Relaxed structures: R3m BaTiO3(11-20) on Fm-3m Mg2Ge(111)

4 cells of BaTiO3(11-20) on 5 of Mg2Ge(111), with [1-10-1] along [1-21]; the film is strained by −1.0% and −2.9% in the plane and +1.7% along its normal. The learned potential PET-MAD placed the film on the substrate, for up to three pairs of terminations. DFT then relaxed up to 6 Å on each side of the interface, with the rest of the substrate held and the rest of the film rigid, and the same atoms of each slab alone.

The strained slab of R3m BaTiO3(11-20) alone (28 Ba, 84 O and 28 Ti atoms), relaxed in r2SCAN+rVV10:
140
Lattice="0 7.7679 0 -11.2121 -3.884 0 0 0 33.6" pbc="T T F"
O -7.597 -2.409 7.004
O -7.597 1.475 7.003
O -1.991 1.475 7.003
O -1.991 5.359 7.004
Ba -8.971 -0.467 8.073
O -5.99 -0.467 8.15
Ba -3.365 -0.467 8.074
Ba -8.971 3.417 8.073
O -5.99 3.417 8.15
Ba -3.365 3.417 8.073
O -0.384 3.417 8.149
O -0.384 7.301 8.149
Ti -0.778 1.475 8.25
Ti -0.778 5.359 8.25
Ti -6.384 1.475 8.25
Ti -6.384 5.359 8.25
O -10.249 -2.408 9.588
O -10.249 1.476 9.588
O -4.643 1.476 9.588
O -4.643 5.359 9.588
O -7.505 -2.408 9.673
O -7.505 1.476 9.673
O -1.899 1.475 9.672
O -1.899 5.359 9.673
Ti -9.072 -2.413 11.035
O -8.908 -0.465 11.041
O -3.302 -0.466 11.04
Ti -9.072 1.471 11.035
Ti -3.466 1.473 11.035
O -8.908 3.419 11.041
O -3.302 3.418 11.041
Ti -3.466 5.357 11.035
Ba -6.17 -0.47 11.077
Ba -6.17 3.414 11.077
Ba -0.564 3.414 11.077
Ba -0.564 7.298 11.077
O -10.322 -2.404 12.437
O -10.322 1.48 12.437
O -4.715 1.479 12.437
O -4.715 5.363 12.437
O -7.51 -2.405 12.533
O -7.51 1.479 12.533
O -1.904 1.479 12.533
O -1.904 5.363 12.533
Ba -8.989 -0.479 13.923
Ba -3.383 -0.479 13.923
O -6.088 -0.446 13.926
Ti -6.266 1.436 13.924
Ti -0.66 1.436 13.924
Ba -8.989 3.405 13.923
O -6.088 3.438 13.926
Ba -3.383 3.405 13.923
O -0.482 3.438 13.926
Ti -6.266 5.32 13.924
Ti -0.66 5.32 13.924
O -0.482 7.322 13.926
O -7.497 -2.39 15.333
O -7.497 1.494 15.333
O -1.891 1.494 15.333
O -1.891 5.378 15.333
O -10.3 -2.392 15.395
O -10.3 1.492 15.395
O -4.694 1.492 15.395
O -4.694 5.376 15.395
Ti -9.069 -2.448 16.799
Ba -6.186 -0.479 16.799
O -8.891 -0.446 16.802
O -3.285 -0.446 16.802
Ti -9.069 1.436 16.799
Ti -3.463 1.436 16.799
O -8.891 3.438 16.802
Ba -6.186 3.405 16.799
O -3.285 3.438 16.802
Ba -0.58 3.405 16.799
Ti -3.463 5.32 16.799
Ba -0.58 7.289 16.799
O -10.3 -2.39 18.209
O -10.3 1.494 18.209
O -4.694 1.494 18.209
O -4.694 5.378 18.209
O -7.497 -2.392 18.27
O -7.497 1.492 18.27
O -1.891 1.492 18.27
O -1.891 5.376 18.27
Ba -8.989 -0.479 19.674
Ba -3.383 -0.479 19.674
O -6.088 -0.446 19.678
Ti -6.266 1.436 19.675
Ti -0.66 1.436 19.675
Ba -8.989 3.405 19.674
O -6.088 3.438 19.678
Ba -3.383 3.405 19.674
O -0.482 3.438 19.678
Ti -6.266 5.32 19.675
Ti -0.66 5.32 19.675
O -0.482 7.322 19.678
O -10.3 -2.392 21.146
O -7.497 -2.39 21.085
O -10.3 1.492 21.146
O -7.497 1.494 21.085
O -4.694 1.492 21.146
O -1.891 1.494 21.085
O -4.694 5.376 21.146
O -1.891 5.378 21.085
Ba -6.172 -0.465 22.512
Ba -6.172 3.419 22.512
Ba -0.566 3.419 22.512
Ba -0.566 7.303 22.512
Ti -9.072 -2.415 22.571
O -8.904 -0.449 22.56
O -3.298 -0.45 22.56
Ti -9.072 1.469 22.571
Ti -3.466 1.469 22.571
O -8.904 3.434 22.56
O -3.298 3.435 22.56
Ti -3.466 5.353 22.571
O -7.507 -2.398 23.935
O -7.507 1.486 23.935
O -1.901 1.486 23.935
O -1.901 5.37 23.935
O -10.247 -2.397 24.011
O -10.247 1.487 24.011
O -4.641 1.487 24.011
O -4.641 5.371 24.011
Ti -6.378 1.487 25.346
Ti -0.772 1.487 25.346
Ti -6.378 5.371 25.346
Ti -0.772 5.371 25.346
Ba -8.966 -0.456 25.549
O -5.983 -0.455 25.456
Ba -3.36 -0.456 25.549
Ba -8.966 3.428 25.549
O -5.983 3.429 25.456
Ba -3.36 3.428 25.549
O -0.377 3.429 25.456
O -0.377 7.313 25.456
O -7.578 -2.397 26.609
O -7.578 1.486 26.609
O -1.972 1.486 26.609
O -1.972 5.37 26.609
